Relaxed structures: Fm-3m ScS(100) on Pm-3m Pd3Sn(100)

5 cells of ScS(100) on 4 of Pd3Sn(100), with [031] along [010]; the film is strained by −3.0% and −3.0% in the plane and +0.9% along its normal. The learned potential PET-MAD placed the film on the substrate, for up to three pairs of terminations. DFT then relaxed up to 6 Å on each side of the interface, with the rest of the substrate held and the rest of the film rigid, and the same atoms of each slab alone.

The interface (36 Pd, 25 S, 25 Sc and 12 Sn atoms), relaxed in r2SCAN+rVV10:
98
Lattice="7.9861 0 0 0 7.9861 0 0 0 38.4" pbc="T T F"
Sn 3.992 0.001 7.707
Sn 7.985 0.001 7.707
Pd 1.997 1.998 7.674
Pd 5.99 1.998 7.674
Sn 3.992 3.994 7.707
Sn 7.985 3.994 7.707
Pd 1.997 5.991 7.674
Pd 5.99 5.991 7.674
Pd 1.997 0.002 9.636
Pd 5.99 0.002 9.636
Pd 3.992 1.998 9.635
Pd 7.985 1.998 9.635
Pd 1.997 3.995 9.636
Pd 5.99 3.995 9.636
Pd 3.992 5.991 9.635
Pd 7.985 5.991 9.635
Pd 1.994 1.996 11.625
Pd 5.987 1.996 11.625
Pd 1.994 5.99 11.625
Pd 5.987 5.99 11.625
Sn 3.992 3.992 11.66
Sn 7.985 3.992 11.66
Sn 3.992 7.985 11.66
Sn 7.985 7.985 11.66
Pd 2.008 0.008 13.605
Pd 0.011 1.993 13.641
Pd 4 1.984 13.604
Pd 1.999 4.005 13.64
Pd 5.986 3.981 13.64
Pd 3.984 6.001 13.605
Pd 7.973 5.992 13.64
Pd 5.977 7.978 13.605
Sn 0.001 3.994 15.53
Pd 5.946 1.91 15.614
Pd 2.084 1.954 15.616
Sn 3.992 3.993 15.572
Pd 5.903 6.032 15.615
Pd 2.039 6.075 15.616
Sn 0.001 7.985 15.571
Sn 3.993 -0.001 15.767
Pd 0.007 2.004 17.451
Pd 1.988 3.999 17.456
Pd 6 3.986 17.452
Pd 7.979 5.981 17.454
Pd 1.952 0.039 17.724
Pd 4.033 2.043 17.723
Pd 3.955 5.942 17.724
Pd 6.036 7.947 17.722
Sc 4 -0.001 19.564
Sc 7.151 1.635 19.822
Sc 2.365 3.147 19.828
Sc 5.638 4.836 19.823
Sc 0.853 6.348 19.824
S 1.579 0.768 20.206
S 4.772 2.421 20.205
S 0.008 3.991 20.248
S 3.232 5.562 20.204
S 6.424 7.215 20.204
S 7.198 1.597 22.726
S 2.404 3.194 22.725
S 5.601 4.789 22.725
S 0.807 6.387 22.725
S 4.003 7.985 22.713
Sc 1.607 0.793 22.809
Sc 4.797 2.394 22.809
Sc 0.009 3.992 22.817
Sc 3.208 5.59 22.809
Sc 6.398 7.19 22.809
S 1.606 0.797 25.408
Sc 7.197 1.596 25.408
S 4.801 2.394 25.408
Sc 2.405 3.193 25.408
S 0.009 3.992 25.408
Sc 5.599 4.79 25.408
S 3.204 5.589 25.408
Sc 0.808 6.387 25.408
S 6.398 7.186 25.408
Sc 4.002 7.985 25.408
S 7.195 1.589 27.958
S 2.403 3.186 27.958
S 5.598 4.784 27.958
S 0.806 6.381 27.958
S 4 7.978 27.958
Sc 1.606 0.79 28.077
Sc 4.801 2.388 28.077
Sc 0.009 3.985 28.077
Sc 3.204 5.582 28.077
Sc 6.398 7.179 28.077
Sc 7.196 1.59 30.427
Sc 2.405 3.187 30.427
Sc 5.599 4.784 30.427
Sc 0.807 6.382 30.427
Sc 4.002 7.979 30.427
S 1.605 0.791 30.795
S 4.8 2.388 30.795
S 0.008 3.986 30.795
S 3.203 5.583 30.795
S 6.397 7.18 30.795

The strained slab of Fm-3m ScS(100) alone (25 S and 25 Sc atoms), relaxed in r2SCAN+rVV10:
50
Lattice="7.9861 0 0 0 7.9861 0 0 0 24" pbc="T T F"
S 1.61 0.795 6.585
S 4.804 2.392 6.585
S 0.013 3.989 6.585
S 3.207 5.586 6.585
S 6.402 7.184 6.585
Sc 7.2 1.593 6.957
Sc 2.409 3.191 6.957
Sc 5.603 4.788 6.957
Sc 0.811 6.385 6.957
Sc 4.006 7.982 6.957
Sc 1.61 0.796 9.29
Sc 4.804 2.393 9.29
Sc 0.013 3.99 9.291
Sc 3.207 5.588 9.29
Sc 6.401 7.185 9.29
S 7.2 1.595 9.436
S 2.408 3.192 9.436
S 5.603 4.789 9.436
S 0.811 6.386 9.436
S 4.006 7.983 9.436
Sc 4.006 0.001 12.006
S 1.61 0.799 12.006
Sc 7.2 1.598 12.006
S 4.804 2.397 12.006
Sc 2.408 3.195 12.006
S 0.013 3.994 12.006
Sc 5.603 4.792 12.006
S 3.207 5.591 12.006
Sc 0.811 6.389 12.006
S 6.401 7.188 12.006
S 7.198 1.591 14.556
S 2.407 3.188 14.556
S 5.601 4.786 14.556
S 0.809 6.383 14.556
S 4.004 7.98 14.556
Sc 1.61 0.792 14.675
Sc 4.804 2.39 14.675
Sc 0.012 3.987 14.675
Sc 3.207 5.584 14.675
Sc 6.401 7.181 14.675
Sc 7.2 1.592 17.025
Sc 2.408 3.189 17.025
Sc 5.603 4.787 17.025
Sc 0.811 6.384 17.025
Sc 4.005 7.981 17.025
S 1.609 0.793 17.393
S 4.803 2.39 17.393
S 0.012 3.988 17.393
S 3.206 5.585 17.393
S 6.401 7.182 17.393

The interface (36 Pd, 25 S, 25 Sc and 12 Sn atoms), relaxed in r2SCAN+rVV10:
98
Lattice="7.9861 0 0 0 7.9861 0 0 0 38.4" pbc="T T F"
Pd 1.996 0 7.466
Pd 5.989 0 7.466
Pd 0 1.994 7.465
Pd 3.993 1.994 7.465
Pd 1.996 3.993 7.466
Pd 5.989 3.993 7.466
Pd 0 5.987 7.465
Pd 3.993 5.987 7.465
Sn 3.992 0 9.311
Sn 7.985 0 9.311
Sn 3.992 3.993 9.311
Sn 7.985 3.993 9.311
Pd 1.997 1.996 9.387
Pd 5.99 1.996 9.387
Pd 1.997 5.99 9.387
Pd 5.99 5.99 9.387
Pd 1.995 0 11.345
Pd 5.988 0 11.345
Pd 0 1.997 11.345
Pd 3.993 1.997 11.345
Pd 1.995 3.993 11.345
Pd 5.988 3.993 11.345
Pd 0 5.99 11.345
Pd 3.993 5.99 11.345
Sn 0.004 0.012 13.268
Pd 2.027 2.01 13.347
Pd 5.976 2.013 13.342
Sn 0.014 3.993 13.293
Sn 3.993 4.022 13.284
Sn 4.003 7.981 13.291
Pd 1.988 5.975 13.352
Pd 5.994 5.988 13.35
Pd 2.006 0.007 15.295
Pd 0.009 2.005 15.271
Pd 3.997 2.034 15.33
Pd 6 4.011 15.337
Pd 0.021 6.012 15.335
Pd 6.008 7.977 15.303
Pd 2.016 4.018 15.376
Pd 3.994 6.004 15.36
Sn 4.015 0.107 17.195
Sn 7.982 4.042 17.207
Sn 0.055 0.002 17.282
Pd 6.08 1.928 17.337
Sn 4.042 3.97 17.265
Pd 1.887 2.013 17.37
Pd 6.028 6.022 17.385
Pd 2.073 6.109 17.443
Sc 7.396 5.869 19.695
Sc 5.747 1.132 19.796
Sc 0.996 2.69 19.789
Sc 2.545 7.534 19.754
S 3.383 1.903 20.445
S 6.605 3.508 20.439
Sc 4.192 4.325 20.361
S 1.773 5.11 20.388
S 4.989 6.734 20.39
S 0.157 0.305 20.466
Sc 0.196 0.322 23.037
S 5.787 1.121 22.982
Sc 3.393 1.94 23.004
S 0.994 2.72 22.975
Sc 6.569 3.522 23.003
S 4.191 4.319 22.997
Sc 1.812 5.117 22.991
S 7.388 5.914 22.983
Sc 4.987 6.694 22.983
S 2.594 7.514 22.971
S 0.196 0.323 25.637
Sc 5.787 1.121 25.637
S 3.391 1.92 25.637
Sc 0.995 2.719 25.637
S 6.585 3.517 25.637
Sc 4.189 4.316 25.637
S 1.794 5.114 25.637
Sc 7.384 5.913 25.637
S 4.988 6.712 25.637
Sc 2.592 7.51 25.637
S 5.785 1.115 28.188
S 0.993 2.712 28.188
S 4.188 4.309 28.188
S 7.382 5.906 28.188
S 2.591 7.504 28.188
Sc 0.196 0.316 28.306
Sc 3.391 1.913 28.306
Sc 6.585 3.51 28.306
Sc 1.794 5.108 28.306
Sc 4.988 6.705 28.306
Sc 5.786 1.115 30.657
Sc 0.995 2.713 30.657
Sc 4.189 4.31 30.657
Sc 7.384 5.907 30.657
Sc 2.592 7.504 30.657
S 0.196 0.317 31.024
S 3.39 1.914 31.024
S 6.584 3.511 31.024
S 1.793 5.108 31.024
S 4.987 6.705 31.024
